Relaxed surfaces of AgHg2BS4 (Pmn21)

Miller indices refer to the conventional cell with roughly a = 7.9 Å, b = 6.7 Å, c = 6.5 Å. A slab's termination, or an adsorbate's site, needn't be the most stable one. Unless it was free, the lattice is the bulk crystal's, which may come from another functional.

A (110) slab (6 Ag, 6 B, 12 Hg and 24 S atoms), relaxed in r2SCAN:
48
Lattice="6.4556 0 0 0 10.2277 0 0 0 28.9349" pbc="T T F"
S 1.854 2.315 7.183
S 5.933 0.281 7.671
B 0.231 1.926 7.89
Hg 3.587 0.829 8.028
S 2.83 5.941 8.075
S 5.741 3.287 8.688
Hg 0.606 5.464 8.915
Ag 3.161 3.671 9.154
Hg 3.116 7.662 9.748
Ag 6.399 9.299 9.962
S 2.465 9.979 10.21
S 5.724 6.936 10.516
Hg 0.118 2.758 11.265
S 2.639 2.604 11.388
S 5.171 0.695 11.581
B 3.23 0.783 11.669
S 1.923 6.458 12.011
B 0.017 6.428 12.232
S 5.871 4.659 12.799
Hg 3.364 4.696 13.045
S 2.661 0.055 13.365
S 5.774 7.618 13.594
Hg 0.145 10.017 13.565
Ag 3.242 7.786 13.731
Ag 0.014 3.756 15.204
S 2.546 3.925 15.341
Hg 3.373 1.525 15.369
S 5.889 1.26 15.57
Hg 0.136 6.846 15.89
S 2.643 6.884 16.136
B 3.245 5.115 16.703
S 5.15 5.084 16.924
B 0.002 0.532 17.266
S 1.943 0.62 17.354
S 5.867 8.938 17.547
Hg 3.346 8.785 17.67
S 2.496 4.607 18.418
S 5.693 1.564 18.725
Ag 3.171 2.243 18.973
Hg 6.344 3.88 19.187
Ag 6.389 7.871 19.781
Hg 3.834 6.078 20.02
S 2.513 8.255 20.247
Hg 0.359 0.486 20.907
S 6.058 5.602 20.86
B 3.459 9.617 21.045
S 2.705 1.034 21.264
S 5.082 9.228 21.752

A (110) slab (6 Ag, 6 B, 12 Hg and 24 S atoms), relaxed in r2SCAN:
48
Lattice="6.4556 0 0 0 10.2277 0 0 0 28.5095" pbc="T T F"
S 2.542 10.045 7.373
S 5.786 6.74 7.788
Hg 3.822 8.082 7.821
Ag 0.358 9.022 7.779
S 2.687 2.675 8.454
S 5.206 0.801 8.663
B 3.216 0.879 8.846
Hg 0.283 2.765 8.882
S 1.876 6.451 9.339
B 6.425 6.391 9.588
Hg 3.272 4.563 10.198
S 5.804 4.662 10.209
S 2.701 0.136 10.564
Hg 0.177 10.066 10.702
S 5.723 7.666 10.88
Ag 3.17 7.781 11.084
Ag 6.454 3.61 12.528
Hg 3.365 1.58 12.617
S 2.516 3.95 12.604
S 5.853 1.14 12.82
Hg 0.138 7.14 13.209
S 2.636 6.915 13.516
B 3.231 5.128 13.961
S 5.156 5.179 14.056
S 1.929 0.422 14.453
B 0.004 0.473 14.548
S 5.863 8.914 14.994
Hg 3.365 8.688 15.301
S 2.625 4.461 15.689
S 5.744 1.651 15.905
Hg 0.138 4.02 15.892
Ag 3.227 1.99 15.982
Ag 6.398 8.047 17.425
S 2.496 8.162 17.629
Hg 3.405 5.762 17.808
S 5.929 5.465 17.946
S 2.576 0.939 18.3
Hg 0.044 1.038 18.311
B 3.198 9.438 18.921
S 5.104 9.377 19.17
Hg 3.511 2.836 19.628
B 6.444 4.721 19.664
S 1.978 4.799 19.846
S 5.914 2.926 20.056
Ag 3.586 6.807 20.731
Hg 0.595 7.746 20.689
S 2.558 9.089 20.722
S 5.77 5.783 21.137

A (100) slab (4 Ag, 4 B, 8 Hg and 16 S atoms), relaxed in r2SCAN with the first 11 atoms held:
32
Lattice="6.4556 0 0 0 6.6207 0 0 0 28.3638" pbc="T T F"
Hg 3.409 4.64 11.366
Hg 0.181 1.981 11.472
S 5.892 4.491 11.741
S 5.74 0.54 13.368
Ag 3.212 0.98 13.368
B 0.02 5.368 13.368
S 1.955 5.362 13.368
S 5.892 4.491 14.996
Hg 0.181 1.981 15.264
Hg 3.409 4.64 15.37
S 2.665 2.129 15.638
S 5.942 4.786 6.982
S 2.696 2.158 7.871
Hg 3.736 4.532 7.929
Hg 0.279 2.718 7.986
S 5.231 1.213 9.431
Ag 6.417 5.519 9.409
B 3.279 1.305 9.484
S 2.51 6.116 9.455
S 2.691 2.132 11.136
Ag 0.016 5.786 17.137
B 3.252 1.264 17.263
S 5.186 1.357 17.326
S 2.547 6.078 17.28
S 2.614 2.125 18.888
Hg 3.267 4.591 19.298
Hg 0.109 2.107 19.447
S 5.869 4.611 19.428
Ag 3.475 0.59 20.697
B 0.228 5.72 20.663
S 5.855 0.584 21.335
S 1.879 5.339 21.303

A (120) slab (8 Ag, 8 B, 16 Hg and 32 S atoms), relaxed in r2SCAN:
64
Lattice="6.4556 0 0 0 16.9388 0 0 0 27.2287" pbc="T T F"
S 5.761 3.778 7.061
Hg 3.945 5.23 7.478
Ag 0.623 5.761 7.614
S 2.572 7.166 7.651
S 1.835 3.023 8.421
S 5.835 0.992 8.537
B 6.382 2.814 8.677
Hg 3.494 1.337 8.998
S 5.182 7.683 9.202
B 3.208 7.715 9.414
S 2.656 9.533 9.582
Hg 0.239 9.495 10.007
S 5.873 13.755 10.111
S 5.7 3.714 10.283
Ag 6.411 16.286 10.411
Ag 3.133 3.95 10.47
Hg 3.782 14.75 10.651
Hg 0.091 6.087 10.756
S 2.636 6.475 10.796
S 2.417 16.731 10.911
S 1.912 12.875 11.51
B 6.454 12.856 11.705
Hg 3.25 10.762 11.826
S 5.793 11.006 11.776
Hg 0.094 2.608 12.418
B 3.189 0.522 12.547
S 5.129 0.475 12.469
S 2.612 2.367 12.613
S 5.865 6.798 13.211
Hg 3.365 7.142 13.205
S 5.748 13.65 13.335
Ag 3.194 13.766 13.534
Ag 6.422 9.348 13.695
S 2.52 9.464 13.894
Hg 0.137 15.972 14.024
S 2.637 16.316 14.018
S 5.84 3.809 14.616
B 6.417 5.654 14.682
Hg 3.322 3.568 14.811
S 1.902 5.701 14.76
Hg 0.023 12.352 15.403
B 3.226 10.258 15.524
S 2.565 12.108 15.453
S 5.14 10.24 15.718
S 5.645 6.383 16.317
S 5.864 16.639 16.433
Hg 3.319 0.088 16.472
Hg 0.554 8.364 16.578
Ag 6.361 2.226 16.759
Ag 3.184 6.828 16.818
S 2.472 2.462 16.945
S 2.646 9.36 17.118
Hg 3.466 13.619 17.221
S 5.883 13.581 17.647
B 6.436 15.399 17.815
S 1.955 15.431 18.026
Hg 0.267 4.838 18.231
B 3.154 3.361 18.552
S 2.607 5.184 18.692
S 5.062 3.153 18.808
Ag 3.851 0.415 19.615
S 5.799 15.948 19.577
Hg 0.717 0.945 19.751
S 2.533 2.397 20.167

A (010) slab (4 Ag, 4 B, 8 Hg and 16 S atoms), relaxed in r2SCAN:
32
Lattice="6.4556 0 0 0 7.7957 0 0 0 25.2796" pbc="T T F"
S 5.91 2.306 7.067
S 5.91 5.49 7.067
Hg 3.652 1.945 7.814
Hg 3.652 5.851 7.814
S 1.945 3.898 7.89
B 6.451 3.898 8.021
Ag 6.363 0 8.14
S 2.418 0 8.821
S 5.753 3.898 9.855
Ag 3.179 3.898 10.193
S 5.14 0 10.528
B 3.2 0 10.61
Hg 0.132 1.98 11.293
Hg 0.132 5.816 11.293
S 2.629 1.642 11.465
S 2.629 6.154 11.465
S 5.857 2.256 13.815
S 5.857 5.54 13.815
Hg 3.36 1.918 13.987
Hg 3.36 5.878 13.987
B 6.428 3.898 14.67
S 1.912 3.898 14.752
Ag 6.407 0 15.087
S 2.525 0 15.424
S 5.646 3.898 16.459
Ag 3.136 3.898 17.14
B 3.223 0 17.258
S 5.173 0 17.389
Hg 0.425 1.953 17.465
Hg 0.425 5.842 17.465
S 2.683 1.592 18.212
S 2.683 6.204 18.212
